Relaxed structures from a DFT study of Fe on Si's site at the 30° Shockley partial in Si (Fd-3m)

They can include metastable forms and reference structures, such as a clean host or a free molecule. Learned potentials proposed many of the starting structures, and made any amorphous part.

The defect in the dipole's cell (FeSi575, charge -1, net moment 3 μB), relaxed in r2SCAN:
576
Lattice="20.5541 -18.8822 0.9265 19.5229 18.8822 -0.7957 0 0 15.3992" pbc="T T T"
Si 11.99 9.028 -0.319
Si 27.572 9.82 -0.257
Si 25.394 6.663 -0.158
Si 25.367 9.014 -0.177
Si 14.23 9.812 -0.208
Si 14.249 12.18 -0.195
Si 16.554 3.532 -0.08
Si 23.244 3.526 -0.051
Si 16.502 5.889 -0.15
Si 23.182 5.879 -0.114
Si 18.728 6.668 -0.119
Si 18.706 9.025 -0.14
Si 20.93 9.806 -0.133
Si 20.935 12.164 -0.11
Si 23.156 12.948 -0.133
Si 16.491 12.958 -0.125
Si 16.542 15.319 -0.059
Si 23.188 15.305 -0.071
Si 21.033 2.741 -0.034
Si 18.787 16.107 -0.028
Si 12.379 -0.411 0.142
Si 18.926 -0.395 0.089
Si 25.758 -0.377 0.105
Si 14.552 0.389 0.072
Si 21.134 0.387 0.078
Si 28.025 0.418 0.1
Si 12.422 -2.778 0.266
Si 25.789 -2.732 0.274
Si 28.086 -6.665 0.407
Si 10.287 -6.034 0.435
Si 10.283 -3.726 0.435
Si 30.315 -5.841 0.505
Si 30.334 -3.458 0.454
Si 8.048 -6.73 0.557
Si 5.872 -2.773 0.668
Si 32.605 -2.731 0.728
Si 5.943 -0.392 0.843
Si 3.777 0.408 0.932
Si 32.642 -0.37 0.966
Si 39.511 -0.406 1.065
Si 37.309 0.399 1.105
Si 4.057 2.763 1.156
Si 6.327 3.528 1.24
Si 6.373 5.893 1.317
Si 33.082 3.627 1.413
Si 33.137 5.956 1.468
Si 8.623 6.646 1.518
Si 28.715 6.704 1.621
Si 28.693 9.044 1.637
Si 10.872 9.839 1.579
Si 9.181 -0.623 1.715
Si 30.979 2.639 1.705
Si 10.95 2.693 1.68
Si 13.136 5.879 1.681
Si 15.355 9.031 1.731
Si 13.175 3.516 1.764
Si 26.581 3.526 1.819
Si 19.848 5.881 1.815
Si 26.52 5.882 1.753
Si 15.368 6.669 1.758
Si 22.066 6.662 1.809
Si 22.04 9.015 1.789
Si 17.587 9.812 1.78
Si 24.257 9.797 1.755
Si 24.253 12.146 1.774
Si 17.6 12.172 1.802
Si 19.831 12.954 1.822
Si 17.687 2.744 1.868
Si 24.375 2.742 1.872
Si 19.906 3.526 1.877
Si 19.876 15.312 1.888
Si 22.104 16.106 1.876
Si 15.603 -0.399 2.045
Si 22.296 -0.398 1.99
Si 11.243 0.367 2.038
Si 17.81 0.392 2.01
Si 24.507 0.389 1.964
Si 17.952 -16.113 2.083
Si 20.18 -15.319 2.068
Si 20.235 -12.96 2.145
Si 20.189 -3.53 2.118
Si 15.728 -2.752 2.13
Si 22.408 -2.75 2.127
Si 29.196 -0.276 2.141
Si 22.466 -12.176 2.164
Si 15.822 -12.147 2.196
Si 15.826 -9.801 2.226
Si 22.489 -9.814 2.196
Si 18.04 -9.018 2.19
Si 24.723 -9.032 2.244
Si 18.021 -6.667 2.179
Si 24.723 -6.666 2.227
Si 13.571 -5.904 2.242
Si 20.238 -5.884 2.171
Si 13.529 -3.551 2.192
Si 26.949 -3.496 2.229
Si 11.388 -9.064 2.348
Si 26.957 -5.869 2.306
Si 9.167 -2.883 2.326
Si 29.183 -2.655 2.326
Si 29.197 -9.854 2.403
Si 11.375 -6.727 2.37
Si 31.439 -6.661 2.463
Si 6.942 -5.958 2.5
Si 6.958 -3.619 2.543
Si 33.681 -5.889 2.639
Fe 31.4 0.477 2.646
Si 33.709 -3.518 2.685
Si 7.248 0.365 2.692
Si 35.97 -2.763 2.788
Si 2.702 -0.407 2.85
Si 0.509 0.4 2.894
Si 36.102 -0.393 2.973
Si 33.902 0.471 2.983
Si 7.474 2.705 3.148
Si 34.18 2.816 3.286
Si 32.021 6.714 3.415
Si 9.746 3.432 3.535
Si 29.836 3.664 3.514
Si 9.751 5.823 3.477
Si 29.794 5.982 3.548
Si 11.99 9.029 3.531
Si 11.988 6.648 3.578
Si 14.227 9.821 3.64
Si 27.586 9.806 3.587
Si 14.322 2.736 3.73
Si 16.497 5.884 3.7
Si 23.191 5.879 3.731
Si 18.724 6.665 3.73
Si 25.403 6.668 3.681
Si 18.706 9.024 3.707
Si 25.372 9.018 3.668
Si 20.931 9.807 3.715
Si 14.24 12.194 3.652
Si 20.942 12.165 3.736
Si 23.165 12.949 3.713
Si 16.482 12.966 3.722
Si 21.039 2.741 3.811
Si 27.687 2.751 3.751
Si 16.549 3.526 3.771
Si 23.249 3.525 3.789
Si 16.525 15.329 3.788
Si 23.21 15.308 3.772
Si 18.768 16.112 3.82
Si 18.968 -0.394 3.926
Si 25.556 -0.392 3.931
Si 21.175 0.388 3.91
Si 27.748 0.38 3.88
Si 21.266 -16.115 3.985
Si 16.874 -15.301 4.032
Si 23.51 -15.322 4.014
Si 19.063 -2.748 4.031
Si 12.228 -0.428 4.047
Si 14.443 0.386 3.952
Si 23.571 -12.963 4.091
Si 16.914 -12.947 4.103
Si 19.132 -12.166 4.079
Si 19.146 -9.81 4.111
Si 21.37 -9.029 4.117
Si 21.355 -6.673 4.105
Si 16.904 -5.889 4.105
Si 23.58 -5.894 4.135
Si 16.853 -3.537 4.054
Si 23.54 -3.538 4.073
Si 12.416 -2.774 4.123
Si 25.76 -2.742 4.111
Si 25.813 -12.188 4.158
Si 12.507 -9.837 4.243
Si 25.841 -9.821 4.183
Si 14.711 -9.028 4.161
Si 14.694 -6.679 4.155
Si 28.081 -9.041 4.3
Si 28.09 -6.662 4.257
Si 10.244 -5.914 4.291
Si 10.224 -3.553 4.298
Si 30.335 -3.461 4.296
Si 8.046 -6.729 4.406
Si 30.327 -5.845 4.359
Si 5.914 -2.794 4.509
Si 32.603 -2.713 4.619
Si 6.123 -0.431 4.63
Si 3.914 0.391 4.733
Si 32.847 -0.367 4.941
Si 39.426 -0.397 4.911
Si 37.21 0.405 4.949
Si 30.747 0.629 4.91
Si 4.077 2.755 4.994
Si 6.341 3.519 5.072
Si 6.382 5.887 5.157
Si 33.109 3.618 5.253
Si 33.124 5.954 5.321
Si 30.9 2.889 5.431
Si 8.629 6.645 5.363
Si 10.874 9.84 5.431
Si 10.924 2.68 5.545
Si 13.128 5.868 5.534
Si 28.705 6.713 5.506
Si 28.69 9.05 5.507
Si 13.161 3.5 5.618
Si 26.507 5.895 5.608
Si 15.363 6.662 5.607
Si 15.353 9.027 5.575
Si 22.04 9.014 5.636
Si 17.587 9.809 5.626
Si 24.256 9.794 5.602
Si 24.25 12.143 5.627
Si 17.602 12.171 5.642
Si 17.692 2.744 5.713
Si 24.357 2.744 5.727
Si 19.909 3.526 5.723
Si 26.556 3.542 5.657
Si 19.851 5.88 5.661
Si 22.068 6.661 5.653
Si 19.834 12.954 5.665
Si 19.883 15.314 5.724
Si 22.112 16.107 5.712
Si 28.883 -0.394 5.828
Si 17.836 0.392 5.831
Si 17.935 -16.114 5.938
Si 20.167 -15.322 5.924
Si 15.637 -0.399 5.85
Si 22.261 -0.399 5.869
Si 24.458 0.39 5.85
Si 20.227 -12.963 5.996
Si 15.815 -12.154 6.044
Si 22.458 -12.177 6.016
Si 22.482 -9.817 6.046
Si 18.036 -9.023 6.041
Si 18.015 -6.67 6.033
Si 20.233 -5.889 6.024
Si 13.535 -3.555 6.041
Si 20.183 -3.534 5.97
Si 15.734 -2.753 5.971
Si 22.4 -2.753 5.978
Si 11.092 0.348 5.989
Si 15.82 -9.805 6.077
Si 24.716 -9.039 6.096
Si 24.71 -6.677 6.076
Si 13.576 -5.907 6.084
Si 26.909 -3.525 6.076
Si 11.387 -9.067 6.172
Si 11.378 -6.731 6.171
Si 26.941 -5.889 6.153
Si 29.142 -2.719 6.159
Si 29.2 -9.854 6.251
Si 31.442 -6.66 6.319
Si 9.143 -2.874 6.304
Si 6.937 -5.962 6.353
Si 6.942 -3.624 6.42
Si 33.683 -5.886 6.499
Si 33.718 -3.512 6.564
Si 2.747 -0.403 6.633
Si 7.089 0.393 6.642
Si 35.979 -2.756 6.653
Si 0.545 0.4 6.683
Si 36.11 -0.387 6.886
Si 9.14 -0.621 6.957
Si 33.899 0.447 6.959
Si 7.446 2.723 7.016
Si 34.147 2.797 7.155
Si 9.745 5.829 7.33
Si 32.022 6.724 7.273
Si 9.731 3.441 7.391
Si 29.836 3.582 7.422
Si 29.817 5.931 7.412
Si 11.985 6.647 7.429
Si 11.992 9.026 7.38
Si 27.57 9.821 7.438
Si 16.505 5.886 7.546
Si 25.39 6.668 7.537
Si 25.365 9.017 7.521
Si 14.231 9.813 7.487
Si 14.253 12.182 7.497
Si 14.336 2.736 7.577
Si 27.656 2.77 7.591
Si 16.558 3.53 7.618
Si 23.237 3.528 7.644
Si 23.179 5.881 7.584
Si 18.73 6.667 7.579
Si 18.708 9.024 7.555
Si 20.933 9.805 7.564
Si 20.936 12.163 7.585
Si 23.157 12.947 7.563
Si 16.496 12.957 7.568
Si 16.551 15.317 7.632
Si 23.188 15.304 7.623
Si 27.794 0.419 7.733
Si 21.028 2.741 7.665
Si 18.794 16.108 7.666
Si 21.278 -16.117 7.825
Si 12.382 -0.411 7.843
Si 18.924 -0.396 7.79
Si 25.601 -0.397 7.779
Si 14.557 0.389 7.773
Si 21.13 0.387 7.776
Si 16.852 -15.314 7.887
Si 23.521 -15.326 7.852
Si 23.576 -12.966 7.934
Si 19.125 -12.173 7.93
Si 16.845 -3.534 7.907
Si 23.532 -3.537 7.924
Si 19.055 -2.749 7.884
Si 16.902 -12.956 7.955
Si 25.819 -12.196 8.003
Si 19.143 -9.815 7.961
Si 25.842 -9.827 8.03
Si 14.706 -9.029 8.013
Si 21.367 -9.032 7.968
Si 14.683 -6.68 8.008
Si 21.354 -6.675 7.955
Si 16.894 -5.889 7.957
Si 23.579 -5.895 7.986
Si 12.423 -2.778 7.966
Si 25.756 -2.749 7.967
Si 12.491 -9.814 8.096
Si 28.081 -9.044 8.15
Si 28.085 -6.664 8.107
Si 10.288 -6.034 8.135
Si 10.283 -3.726 8.135
Si 30.321 -5.841 8.209
Si 30.324 -3.452 8.156
Si 8.048 -6.729 8.255
Si 5.873 -2.776 8.364
Si 32.594 -2.71 8.498
Si 5.941 -0.393 8.533
Si 3.775 0.409 8.617
Si 39.534 -0.405 8.738
Si 37.341 0.401 8.774
Si 32.798 -0.36 8.916
Si 4.058 2.762 8.853
Si 6.328 3.528 8.937
Si 6.374 5.893 9.016
Si 33.11 3.614 9.129
Si 33.128 5.952 9.177
Si 8.624 6.645 9.217
Si 28.697 6.731 9.334
Si 28.685 9.065 9.345
Si 10.875 9.837 9.278
Si 9.178 -0.623 9.413
Si 10.95 2.693 9.379
Si 30.902 2.883 9.374
Si 13.137 5.877 9.38
Si 15.359 9.025 9.423
Si 13.176 3.514 9.463
Si 26.553 3.545 9.521
Si 19.849 5.881 9.516
Si 26.506 5.898 9.457
Si 15.37 6.664 9.454
Si 22.068 6.662 9.511
Si 22.04 9.016 9.489
Si 17.59 9.808 9.476
Si 24.257 9.797 9.456
Si 24.252 12.147 9.474
Si 17.606 12.168 9.496
Si 19.835 12.952 9.518
Si 17.689 2.745 9.569
Si 24.355 2.746 9.576
Si 19.908 3.526 9.58
Si 19.884 15.31 9.583
Si 22.11 16.105 9.572
Si 15.607 -0.398 9.748
Si 22.27 -0.399 9.705
Si 28.823 -0.377 9.707
Si 11.241 0.366 9.737
Si 17.816 0.392 9.716
Si 24.47 0.391 9.687
Si 17.958 -16.114 9.779
Si 20.183 -15.319 9.766
Si 20.235 -12.962 9.843
Si 20.182 -3.534 9.819
Si 15.73 -2.752 9.831
Si 22.399 -2.753 9.83
Si 15.818 -12.155 9.899
Si 22.465 -12.179 9.862
Si 15.82 -9.806 9.927
Si 22.485 -9.819 9.895
Si 18.036 -9.024 9.89
Si 24.717 -9.04 9.944
Si 18.016 -6.671 9.88
Si 24.708 -6.678 9.926
Si 13.572 -5.902 9.943
Si 20.233 -5.889 9.872
Si 13.53 -3.55 9.893
Si 26.903 -3.527 9.931
Si 26.94 -5.891 10.006
Si 9.165 -2.883 10.025
Si 29.127 -2.708 10.016
Si 30.89 0.618 9.965
Si 29.199 -9.854 10.102
Si 11.387 -9.061 10.052
Si 11.375 -6.723 10.072
Si 31.449 -6.663 10.163
Si 6.941 -5.959 10.201
Si 6.957 -3.619 10.242
Si 33.698 -5.905 10.341
Si 33.742 -3.539 10.401
Si 7.241 0.364 10.389
Si 36.01 -2.772 10.492
Si 2.715 -0.407 10.539
Si 0.527 0.4 10.58
Si 36.287 -0.415 10.695
Si 34.124 0.389 10.755
Si 7.472 2.704 10.846
Si 34.199 2.767 10.996
Si 32.029 6.718 11.127
Si 9.745 3.43 11.234
Si 9.751 5.821 11.176
Si 11.992 9.025 11.23
Si 29.805 3.714 11.279
Si 29.791 6.023 11.262
Si 11.987 6.645 11.277
Si 14.233 9.803 11.335
Si 27.584 9.81 11.3
Si 14.256 12.167 11.346
Si 14.322 2.736 11.431
Si 27.665 2.769 11.447
Si 16.497 5.884 11.4
Si 23.19 5.88 11.438
Si 18.724 6.666 11.431
Si 25.402 6.671 11.394
Si 18.706 9.024 11.408
Si 25.371 9.022 11.374
Si 20.931 9.807 11.416
Si 20.941 12.165 11.437
Si 23.165 12.95 11.414
Si 16.494 12.951 11.423
Si 21.041 2.743 11.518
Si 16.549 3.526 11.472
Si 23.251 3.525 11.504
Si 16.549 15.31 11.49
Si 23.209 15.309 11.473
Si 18.787 16.106 11.52
Si 18.972 -0.392 11.639
Si 21.181 0.39 11.635
Si 27.721 0.404 11.618
Si 21.272 -16.115 11.683
Si 16.881 -15.312 11.731
Si 23.514 -15.322 11.712
Si 19.064 -2.747 11.736
Si 12.227 -0.427 11.747
Si 25.545 -0.395 11.653
Si 14.442 0.387 11.652
Si 16.915 -12.956 11.803
Si 23.573 -12.962 11.79
Si 19.134 -12.17 11.778
Si 19.145 -9.813 11.811
Si 21.369 -9.031 11.817
Si 21.353 -6.674 11.806
Si 16.905 -5.888 11.807
Si 23.579 -5.895 11.837
Si 16.854 -3.536 11.756
Si 23.533 -3.538 11.777
Si 12.415 -2.773 11.823
Si 25.754 -2.745 11.823
Si 25.815 -12.188 11.858
Si 12.509 -9.832 11.946
Si 25.843 -9.82 11.883
Si 14.713 -9.025 11.863
Si 14.695 -6.676 11.856
Si 28.083 -9.041 12
Si 28.093 -6.66 11.956
Si 10.242 -5.911 11.992
Si 10.223 -3.55 11.998
Si 30.346 -3.452 11.995
Si 8.044 -6.725 12.112
Si 30.332 -5.841 12.051
Si 5.913 -2.793 12.21
Si 32.637 -2.738 12.323
Si 6.119 -0.43 12.332
Si 3.908 0.391 12.437
Si 30.959 0.608 12.425
Si 39.503 -0.407 12.622
Si 33.021 -0.406 12.659
Si 37.32 0.399 12.67
Si 4.076 2.755 12.695
Si 6.341 3.518 12.772
Si 6.381 5.886 12.858
Si 33.141 3.607 12.953
Si 33.142 5.947 13.024
Si 30.944 2.856 13.111
Si 8.628 6.643 13.062
Si 10.873 9.839 13.127
Si 10.922 2.68 13.244
Si 13.127 5.868 13.234
Si 28.716 6.704 13.238
Si 28.694 9.045 13.217
Si 13.159 3.5 13.317
Si 26.516 5.89 13.317
Si 15.362 6.661 13.308
Si 15.354 9.024 13.279
Si 22.038 9.016 13.339
Si 17.588 9.807 13.329
Si 24.255 9.795 13.307
Si 24.248 12.144 13.329
Si 17.604 12.167 13.35
Si 17.691 2.746 13.415
Si 24.375 2.742 13.439
Si 19.909 3.528 13.427
Si 26.577 3.537 13.386
Si 19.849 5.882 13.364
Si 22.067 6.663 13.358
Si 19.835 12.953 13.369
Si 19.885 15.311 13.432
Si 22.114 16.107 13.417
Si 29.034 -0.344 13.469
Si 17.831 0.394 13.535
Si 17.954 -16.113 13.64
Si 20.18 -15.316 13.623
Si 15.635 -0.399 13.551
Si 22.297 -0.394 13.591
Si 24.512 0.391 13.599
Si 20.235 -12.958 13.696
Si 15.826 -12.152 13.744
Si 22.464 -12.172 13.715
Si 22.488 -9.812 13.746
Si 18.04 -9.021 13.742
Si 18.019 -6.668 13.734
Si 20.237 -5.885 13.726
Si 13.535 -3.554 13.741
Si 20.188 -3.53 13.673
Si 15.733 -2.752 13.672
Si 22.407 -2.749 13.686
Si 11.089 0.348 13.688
Si 15.824 -9.803 13.777
Si 24.721 -9.031 13.796
Si 24.72 -6.667 13.775
Si 13.576 -5.906 13.784
Si 26.932 -3.507 13.777
Si 11.388 -9.063 13.874
Si 11.377 -6.728 13.87
Si 26.953 -5.876 13.852
Si 29.169 -2.69 13.853
Si 29.2 -9.856 13.951
Si 31.443 -6.661 14.016
Si 9.141 -2.872 14.004
Si 6.934 -5.958 14.057
Si 6.94 -3.621 14.123
Si 33.697 -5.922 14.186
Si 33.741 -3.567 14.246
Si 35.994 -2.773 14.344
Si 7.085 0.393 14.345
Si 2.756 -0.404 14.352
Si 0.557 0.398 14.413
Si 36.195 -0.409 14.57
Si 9.137 -0.62 14.658
Si 34.011 0.413 14.65
Si 7.444 2.723 14.717
Si 34.165 2.779 14.865
Si 9.744 5.829 15.03
Si 32.033 6.725 14.969
Si 9.73 3.44 15.091
Si 29.856 5.865 15.114
Si 11.983 6.649 15.128
Si 29.928 3.493 15.173
Si 14.334 2.736 15.277
Si 27.72 2.75 15.3
Si 21.28 -16.116 15.529
Si 16.859 -15.312 15.584
Si 23.522 -15.325 15.554
Si 23.576 -12.965 15.635
Si 19.132 -12.169 15.63
Si 16.846 -3.534 15.606
Si 23.557 -3.522 15.625
Si 19.055 -2.748 15.584
Si 16.911 -12.954 15.656
Si 25.819 -12.195 15.703
Si 19.149 -9.81 15.662
Si 25.843 -9.826 15.73
Si 14.709 -9.029 15.712
Si 21.374 -9.025 15.668
Si 14.685 -6.68 15.707
Si 21.365 -6.666 15.655
Si 16.896 -5.887 15.657
Si 23.594 -5.883 15.686
Si 12.495 -9.814 15.791
Si 28.08 -9.044 15.849
